Relaxed structures: P-3m1 HfTe2(0001) on F-43m AlAs(111)B

4 cells of HfTe2(0001) on 4 of AlAs(111)B, with [1-210] along [10-1]; the film is strained by +1.1% and +1.1% in the plane and −0.9% along its normal. The learned potential PET-MAD placed the film on the substrate, for up to three pairs of terminations. DFT then relaxed up to 6 Å on each side of the interface, with the rest of the substrate held and the rest of the film rigid, and the same atoms of each slab alone.

The interface (28 Al, 28 As, 8 Hf and 16 Te atoms), relaxed in r2SCAN+rVV10:
80
Lattice="8.0146 0 0 -4.0073 6.9409 0 0 0 48" pbc="T T F"
As 0.003 0.254 7.442
Al 4.009 2.483 7.412
As -1.778 3.336 7.444
As 1.782 3.336 7.442
Al -2.151 5.691 7.413
Al 2.156 5.692 7.407
As 0.003 6.937 7.526
Al 0.006 0 9.909
Al -1.998 3.466 9.912
Al 2.006 3.466 9.909
Al 0.007 6.939 10.033
As 1.996 1.162 10.79
As 6.03 1.161 10.79
As 0.005 4.609 10.79
As 4.011 4.626 10.789
Al 2.004 1.157 13.235
Al 6.011 1.157 13.235
Al 0 4.627 13.235
Al 4.007 4.627 13.235
As 0 2.314 14.053
As 4.007 2.314 14.053
As -2.004 5.784 14.053
As 2.004 5.784 14.053
Al 0 2.314 16.507
Al 4.007 2.314 16.507
Al -2.004 5.784 16.507
Al 2.004 5.784 16.507
As 0 0 17.325
As 4.007 0 17.325
As -2.004 3.47 17.325
As 2.004 3.47 17.325
Al 0 0 19.779
Al 4.007 0 19.779
Al -2.004 3.47 19.779
Al 2.004 3.47 19.779
As 2.004 1.157 20.597
As 6.011 1.157 20.597
As 0 4.627 20.597
As 4.007 4.627 20.597
Al 2.004 1.157 23.051
Al 6.011 1.157 23.051
Al 0 4.627 23.051
Al 4.007 4.627 23.051
As -0.001 2.309 23.805
As -2.01 5.788 23.802
As 2.007 5.788 23.805
As 4.003 2.316 24.026
Al -0.012 2.21 26.234
Al -2.105 5.843 26.23
Al 2.088 5.847 26.234
Al 3.989 2.325 26.593
As -1.909 3.537 27.142
As -0.01 6.827 27.141
As 1.87 3.548 27.152
As 8.006 0.006 27.265
Al -0.028 4.645 28.403
Te 0.003 2.294 30.41
Te 4.014 2.312 30.377
Te -2.021 5.796 30.415
Te 2.024 5.795 30.41
Hf 2.038 1.188 32.149
Hf 4 4.587 32.15
Hf 5.98 1.177 32.152
Hf -0.005 4.633 32.153
Te -0.002 0.004 33.828
Te 4 0.005 33.888
Te 1.991 3.48 33.891
Te 6.006 3.478 33.888
Te -0.007 2.321 37.144
Te 4 2.321 37.144
Te -2.011 5.792 37.144
Te 1.997 5.792 37.144
Hf 2.004 1.16 38.87
Hf 6.011 1.16 38.87
Hf 0 4.63 38.87
Hf 4.008 4.63 38.87
Te -0.004 0.007 40.605
Te 4.003 0.007 40.605
Te -2.008 3.478 40.605
Te 1.999 3.478 40.605

The slab of F-43m AlAs(111)B alone (28 Al and 28 As atoms), relaxed in r2SCAN+rVV10:
56
Lattice="8.0146 0 0 -4.0073 6.9409 0 0 0 34.56" pbc="T T F"
Al 4.009 2.483 6.942
Al -2.151 5.691 6.944
Al 2.156 5.692 6.938
As 0.003 0.254 6.973
As -1.778 3.336 6.975
As 1.782 3.336 6.973
As 0.003 6.937 7.057
Al 0.006 0 9.44
Al -1.998 3.466 9.442
Al 2.006 3.466 9.439
Al 0.007 6.939 9.564
As 1.996 1.162 10.321
As 6.03 1.161 10.321
As 0.005 4.609 10.321
As 4.011 4.626 10.319
Al 2.004 1.157 12.766
Al 6.011 1.157 12.766
Al 0 4.627 12.766
Al 4.007 4.627 12.766
As 0 2.314 13.584
As 4.007 2.314 13.584
As -2.004 5.784 13.584
As 2.004 5.784 13.584
Al 0 2.314 16.038
Al 4.007 2.314 16.038
Al -2.004 5.784 16.038
Al 2.004 5.784 16.038
As 0 0 16.856
As 4.007 0 16.856
As -2.004 3.47 16.856
As 2.004 3.47 16.856
Al 0 0 19.31
Al 4.007 0 19.31
Al -2.004 3.47 19.31
Al 2.004 3.47 19.31
As 2.004 1.157 20.128
As 6.011 1.157 20.128
As 0 4.627 20.128
As 4.007 4.627 20.128
Al 2.004 1.157 22.582
Al 6.011 1.157 22.582
Al 0 4.627 22.582
Al 4.007 4.627 22.582
As -0.005 2.316 23.343
As 4.009 2.316 23.347
As -2.005 5.782 23.347
As 2 5.786 23.555
Al -0.154 2.4 25.77
Al 4.144 2.4 25.774
Al -2.011 5.619 25.774
Al 1.991 5.791 26.097
As 0.077 0.051 26.667
As 3.904 0.058 26.675
As 1.996 3.377 26.667
As 6.003 3.473 26.906
Al 1.985 1.167 27.632

The strained slab of P-3m1 HfTe2(0001) alone (8 Hf and 16 Te atoms), relaxed in r2SCAN+rVV10:
24
Lattice="8.0146 0 0 -4.0073 6.9409 0 0 0 24" pbc="T T F"
Te 0.001 2.318 6.887
Te 4.006 2.318 6.887
Te -2.003 5.789 6.887
Te 2.005 5.79 6.886
Hf 2.001 1.153 8.622
Hf 6.008 1.159 8.622
Hf 0.005 4.625 8.619
Hf 4.007 4.625 8.62
Te -0.002 0.007 10.348
Te 4.007 0.006 10.347
Te -2.004 3.478 10.348
Te 2.004 3.478 10.349
Te 0.001 2.324 13.653
Te 4.009 2.324 13.653
Te -2.002 5.794 13.653
Te 2.005 5.794 13.653
Hf 2.013 1.162 15.379
Hf 6.02 1.162 15.379
Hf 0.009 4.633 15.379
Hf 4.016 4.633 15.379
Te 0.004 0.009 17.114
Te 4.011 0.009 17.114
Te -2 3.48 17.114
Te 2.008 3.48 17.114

The interface (28 Al, 28 As, 8 Hf and 16 Te atoms), relaxed in r2SCAN+rVV10:
80
Lattice="8.0146 0 0 -4.0073 6.9409 0 0 0 50.4" pbc="T T F"
As -2.002 5.779 7.367
Al -1.998 3.742 8.93
Al -3.765 6.802 8.936
Al -0.237 6.798 8.936
As 6.011 1.151 9.419
Al 2.009 3.471 9.805
As 2.007 1.136 10.072
As -0.015 4.633 10.076
As 4.031 4.636 10.075
Al 6.011 1.159 12.151
Al 2.004 1.164 12.493
Al 0.008 4.623 12.496
Al 4.001 4.624 12.496
As 0 2.314 13.219
As 4.007 2.314 13.219
As -2.004 5.784 13.219
As 2.004 5.784 13.219
Al 0 2.314 15.674
Al 4.007 2.314 15.674
Al -2.004 5.784 15.674
Al 2.004 5.784 15.674
As 0 0 16.491
As 4.007 0 16.491
As -2.004 3.47 16.491
As 2.004 3.47 16.491
Al 0 0 18.945
Al 4.007 0 18.945
Al -2.004 3.47 18.945
Al 2.004 3.47 18.945
As 2.004 1.157 19.763
As 6.011 1.157 19.763
As 0 4.627 19.763
As 4.007 4.627 19.763
Al 2.004 1.157 22.217
Al 6.011 1.157 22.217
Al 0 4.627 22.217
Al 4.007 4.627 22.217
As 0 2.314 23.035
As 4.007 2.314 23.035
As -2.004 5.784 23.035
As 2.004 5.784 23.035
Al -0.001 2.298 25.488
Al 4.006 2.319 25.506
Al -2.019 5.798 25.487
Al 2.021 5.8 25.487
As 0.001 0.005 26.282
As -1.973 3.494 26.311
As 1.969 3.496 26.314
As -0.001 6.91 26.313
Al 0.005 0.008 28.727
Al 4.01 0.567 28.686
Al 2.502 3.193 28.685
Al 5.527 3.197 28.685
As 1.951 1.133 29.775
As 6.073 1.13 29.774
As 4.011 4.702 29.774
Te 0.03 2.332 32.842
Te 4.038 2.332 32.841
Te -1.972 5.803 32.836
Te 2.036 5.805 32.843
Hf 0.039 0.015 34.563
Hf 4.044 0.022 34.572
Hf -1.973 3.482 34.571
Hf 2.045 3.484 34.57
Te 2.043 1.17 36.3
Te 6.054 1.169 36.299
Te 0.039 4.642 36.293
Te 4.048 4.643 36.299
Te 0.039 2.336 39.57
Te 4.046 2.336 39.57
Te -1.965 5.807 39.57
Te 2.042 5.807 39.57
Hf 0.038 0.014 41.296
Hf 4.045 0.014 41.296
Hf -1.965 3.484 41.296
Hf 2.042 3.484 41.296
Te 2.043 1.177 43.031
Te 6.05 1.177 43.031
Te 0.039 4.647 43.031
Te 4.047 4.647 43.031

The slab of F-43m AlAs(111)B alone (28 Al and 28 As atoms), relaxed in r2SCAN+rVV10:
56
Lattice="8.0146 0 0 -4.0073 6.9409 0 0 0 35.84" pbc="T T F"
As -2.002 5.779 6.705
Al -1.998 3.742 8.268
Al -3.765 6.802 8.275
Al -0.237 6.798 8.275
As 6.011 1.151 8.757
Al 2.009 3.471 9.143
As 2.007 1.136 9.41
As -0.015 4.633 9.414
As 4.031 4.636 9.413
Al 6.011 1.159 11.49
Al 2.004 1.164 11.831
Al 0.008 4.623 11.835
Al 4.001 4.624 11.835
As 0 2.314 12.558
As 4.007 2.314 12.558
As -2.004 5.784 12.558
As 2.004 5.784 12.558
Al 0 2.314 15.012
Al 4.007 2.314 15.012
Al -2.004 5.784 15.012
Al 2.004 5.784 15.012
As 0 0 15.83
As 4.007 0 15.83
As -2.004 3.47 15.83
As 2.004 3.47 15.83
Al 0 0 18.284
Al 4.007 0 18.284
Al -2.004 3.47 18.284
Al 2.004 3.47 18.284
As 2.004 1.157 19.102
As 6.011 1.157 19.102
As 0 4.627 19.102
As 4.007 4.627 19.102
Al 2.004 1.157 21.556
Al 6.011 1.157 21.556
Al 0 4.627 21.556
Al 4.007 4.627 21.556
As 0 2.314 22.374
As 4.007 2.314 22.374
As -2.004 5.784 22.374
As 2.004 5.784 22.374
Al -0.005 2.293 24.825
Al 4.003 2.314 24.846
Al -2.026 5.794 24.826
Al 2.017 5.795 24.825
As 8.009 0.001 25.612
As -1.975 3.491 25.663
As 1.963 3.491 25.66
As -0.005 6.903 25.662
Al 3.992 0.543 28.047
Al 2.461 3.203 28.043
Al 5.531 3.207 28.047
Al 8.005 0.002 28.054
As 1.93 1.134 29.119
As 6.058 1.126 29.121
As 3.988 4.697 29.12
